Relaxed surfaces of CuLiTe2KCs (P-4m2)

Miller indices refer to the conventional cell with roughly a = 4.7 Å, c = 16.1 Å. A slab's termination, or an adsorbate's site, needn't be the most stable one. Unless it was free, the lattice is the bulk crystal's, which may come from another functional.

A (001) slab (2 Cs, 2 Cu, 2 K, 2 Li and 4 Te atoms), relaxed in r2SCAN:
12
Lattice="4.734 0 0 0 4.734 0 0 0 29.5932" pbc="T T F"
Cs 0 2.367 8.036
Te 2.367 0 9.558
Cu 0 0 10.979
Li 2.367 2.367 10.995
Te 0 2.367 12.451
K 2.367 0 13.497
K 0 2.367 16.096
Te 2.367 0 17.142
Cu 0 0 18.614
Li 2.367 2.367 18.599
Te 0 2.367 20.035
Cs 2.367 0 21.557

A (001) slab (4 Cs, 4 Cu, 4 K, 4 Li and 8 Te atoms), relaxed in r2SCAN with the first 12 atoms held:
24
Lattice="4.734 0 0 0 4.734 0 0 0 45.4816" pbc="T T F"
K 0 2.367 16.074
Te 2.367 0 17.115
Cu 0 0 18.547
Li 2.367 2.367 18.542
Te 0 2.367 19.954
Cs 2.367 0 21.403
Cs 0 2.367 24.078
Te 2.367 0 25.527
Cu 0 0 26.935
Li 2.367 2.367 26.94
Te 0 2.367 28.366
K 2.367 0 29.408
Cs 0 2.367 7.998
Te 2.367 0 9.531
Cu 0 0 10.948
Li 2.367 2.367 10.964
Te 0 2.367 12.419
K 2.367 0 13.471
K 0 2.367 32.011
Te 2.367 0 33.062
Cu 0 0 34.533
Li 2.367 2.367 34.518
Te 0 2.367 35.951
Cs 2.367 0 37.484
